Relaxed point defects in Bi2OS2 (P4/nmm)

Each is one defect in a periodic cell, named by the atoms that it adds and removes. Nearby atoms may have rearranged, and its site needn't be the most stable one. Unless it was free, the lattice is the bulk crystal's, which may come from another functional.

One interstitial K atom (Bi32KO16S32, charge +1), loosely relaxed in r2SCAN+rVV10:
81
Lattice="7.896 7.896 0 -7.896 7.896 0 0 0 13.9119" pbc="T T T"
O -4.937 8.864 0.012
Bi 0.743 0.872 0.981
Bi -2.77 8.788 1.041
Bi 0.956 4.999 1.143
Bi 4.96 4.995 1.12
Bi 4.872 8.925 1.138
Bi -2.959 4.914 1.159
Bi 1.031 8.928 1.162
Bi 0.97 12.812 1.151
S 2.943 7.216 2.313
S 6.858 6.902 2.545
S 2.967 10.862 2.487
S -0.913 2.976 2.556
S -4.923 6.629 2.626
S -0.929 6.892 2.558
S -1.025 10.894 2.551
K -5.074 9.482 3.011
S 3.079 4.3 3.384
Bi 2.99 6.648 4.764
Bi 2.996 10.739 5.005
Bi -0.954 2.921 5.077
Bi -1.001 6.934 5.093
Bi -0.944 10.817 5.067
Bi -0.893 14.855 5.076
Bi -4.908 6.723 5.156
S 0.959 8.802 5.402
S 4.917 8.791 5.385
S -3.086 8.998 5.423
S 1.003 1.007 5.464
S -3.004 4.848 5.468
S 0.996 12.774 5.463
Bi 3.102 3.227 5.806
S 0.776 5.007 5.76
S -2.796 12.867 5.946
S 2.96 10.847 8.339
S -0.982 2.945 8.426
S -4.928 6.9 8.413
S -1.014 6.928 8.415
S 2.96 6.876 8.361
S -0.986 10.844 8.437
S -0.952 14.83 8.429
S 2.977 3.021 8.72
Bi -2.981 4.914 8.71
Bi 0.996 8.881 8.703
Bi 4.899 8.877 8.678
Bi 0.981 12.814 8.706
Bi 0.969 0.98 8.788
Bi 0.934 4.976 8.8
Bi -2.96 8.872 8.794
Bi 4.966 4.989 8.866
S -2.954 4.956 11.229
S 0.987 8.884 11.218
S 4.918 8.877 11.195
S 0.974 12.842 11.222
S 0.979 4.953 11.318
S -6.919 8.867 11.282
S -2.952 8.864 11.285
S 4.924 4.935 11.382
Bi 6.829 6.864 12.446
Bi -1.007 3.024 12.515
Bi -0.931 6.878 12.482
Bi -0.976 10.898 12.532
Bi 2.954 10.894 12.526
Bi -4.933 6.916 12.581
Bi 2.95 6.925 12.558
Bi -4.946 10.825 12.654
O 6.853 8.876 13.723
O -2.962 2.998 13.776
O -0.974 4.946 13.803
O -4.933 4.956 13.83
O -2.924 6.893 13.799
O 0.98 6.945 13.803
O 4.927 6.952 13.788
O -0.969 8.879 13.77
O 2.955 8.94 13.775
O 0.983 10.894 13.779
O -0.99 12.838 13.795
O 0.934 14.773 13.762
O 0.968 2.938 13.859
O 2.949 4.907 13.865
O -2.968 10.827 13.881

One interstitial K atom (Bi32KO16S32, charge -1), loosely relaxed in r2SCAN+rVV10:
81
Lattice="7.896 7.896 0 -7.896 7.896 0 0 0 13.9119" pbc="T T T"
O 1.036 6.898 0.002
O -0.932 8.884 0.002
O 3.003 8.884 0.002
O 1.036 10.87 0.002
Bi -6.849 8.884 0.674
Bi 1.039 4.923 1.233
Bi -2.931 8.884 1.233
Bi 5.014 8.884 1.244
Bi 1.039 12.845 1.233
Bi -2.91 4.929 1.265
Bi 1.04 8.884 1.283
Bi -2.91 12.838 1.265
S -0.925 6.916 2.589
S 2.983 6.905 2.584
S -0.925 10.852 2.589
S 2.983 10.863 2.585
S -1.041 3.002 2.703
S -4.808 6.86 2.659
S 6.855 6.87 2.703
S -4.808 10.907 2.659
K -6.887 8.884 3.525
Bi -0.887 6.89 5.109
Bi 2.989 6.89 5.114
Bi -0.887 10.878 5.108
Bi 2.989 10.878 5.113
Bi -4.848 6.993 5.24
Bi -4.848 10.776 5.239
Bi -1.077 3.033 5.314
Bi 6.818 6.839 5.314
S 1.008 4.882 5.499
S -2.843 8.884 5.529
S 0.985 8.884 5.506
S 4.877 8.884 5.519
S 1.008 12.886 5.499
S 4.828 4.844 5.586
S -3.069 5.027 5.586
S 0.574 0.988 6.257
S -1.01 6.934 8.406
S 2.955 6.914 8.399
S -1.01 10.835 8.406
S 2.954 10.854 8.399
S 2.852 2.902 8.47
S -1.084 3.067 8.518
S -5.044 6.97 8.469
S -1.084 14.701 8.518
Bi 1.016 4.948 8.743
Bi 4.961 8.883 8.734
Bi 1.016 12.821 8.744
Bi -2.968 4.982 8.767
Bi -2.92 8.883 8.758
Bi 1.031 8.883 8.788
Bi -2.968 12.788 8.767
Bi 0.923 0.988 8.974
S -2.917 4.945 11.311
S 1.047 4.959 11.267
S -2.883 8.884 11.275
S 1.046 8.884 11.313
S 4.965 8.884 11.264
S -2.917 12.822 11.311
S 1.047 12.808 11.267
S -6.827 8.884 11.544
Bi -1.015 3.04 12.559
Bi -4.8 6.823 12.558
Bi -4.8 10.944 12.558
Bi -1.015 14.727 12.559
Bi -0.922 6.922 12.665
Bi 3.002 6.929 12.663
Bi -0.922 10.846 12.665
Bi 3.001 10.839 12.663
O 1.033 3.06 13.77
O -4.778 8.884 13.778
O 6.859 8.884 13.777
O 1.033 14.708 13.77
O -2.914 2.969 13.893
O -4.879 4.93 13.903
O -0.945 4.938 13.896
O 3.017 4.941 13.902
O -2.899 6.901 13.893
O 4.983 6.902 13.893
O -2.899 10.867 13.893
O -0.945 12.83 13.896

One interstitial K atom (Bi32KO16S32, atomic moments summing to 0.7 μB), loosely relaxed in r2SCAN+rVV10:
81
Lattice="7.896 7.896 0 -7.896 7.896 0 0 0 13.9119" pbc="T T T"
O 1.028 6.904 0
O -0.946 8.884 0.002
O 3 8.884 0.004
O 1.029 10.863 0
Bi -6.874 8.884 0.655
Bi 1.033 4.923 1.221
Bi -2.931 8.884 1.221
Bi 5 8.884 1.224
Bi 1.033 12.845 1.221
Bi -2.916 4.932 1.253
Bi 1.033 8.884 1.279
Bi -2.916 12.836 1.253
S -0.936 6.916 2.586
S 2.981 6.921 2.589
S 2.981 10.847 2.589
S -0.936 10.852 2.585
S -1.009 2.991 2.71
S -4.802 6.823 2.679
S -4.802 10.945 2.679
S -1.009 14.777 2.71
K -6.802 8.884 3.478
Bi -0.94 6.907 5.097
Bi 2.97 6.918 5.102
Bi -0.94 10.861 5.096
Bi 2.97 10.85 5.102
Bi -1.028 3.005 5.285
Bi -4.843 6.871 5.251
Bi 6.868 6.867 5.285
Bi -4.843 10.897 5.25
S 0.963 4.943 5.516
S -2.97 8.884 5.523
S 0.95 8.884 5.503
S 4.897 8.884 5.529
S 0.963 12.824 5.516
S 4.867 4.918 5.593
S -3.029 4.953 5.593
S 0.765 0.988 6.214
S -1.012 6.916 8.41
S 2.943 6.917 8.412
S -1.012 10.851 8.411
S 2.943 10.851 8.414
S 2.917 2.948 8.5
S -1.03 2.995 8.544
S -4.979 6.924 8.499
S 6.866 6.877 8.543
Bi -2.95 4.948 8.775
Bi 1.008 4.955 8.764
Bi -2.928 8.882 8.768
Bi 1.011 8.882 8.8
Bi 4.943 8.883 8.768
Bi -2.95 12.822 8.775
Bi 1.008 12.816 8.764
Bi 0.982 0.987 8.973
S -2.921 4.943 11.312
S 1.033 4.967 11.281
S -2.887 8.884 11.283
S 1.032 8.884 11.319
S 4.942 8.884 11.285
S -2.922 12.825 11.312
S 1.034 12.801 11.281
S -6.849 8.884 11.516
Bi -1.026 3.046 12.544
Bi -1.026 14.721 12.544
Bi -4.808 6.829 12.552
Bi -4.808 10.939 12.552
Bi -0.929 6.923 12.658
Bi 2.99 6.928 12.658
Bi -0.929 10.845 12.658
Bi 2.99 10.84 12.658
O 1.026 3.056 13.757
O -4.794 8.884 13.772
O 6.853 8.884 13.758
O 1.026 14.711 13.757
O -2.922 2.968 13.889
O -4.883 4.932 13.901
O -0.952 4.935 13.895
O 3.013 4.94 13.9
O -2.911 6.896 13.894
O 4.975 6.904 13.889
O -2.911 10.871 13.894
O -0.952 12.833 13.895
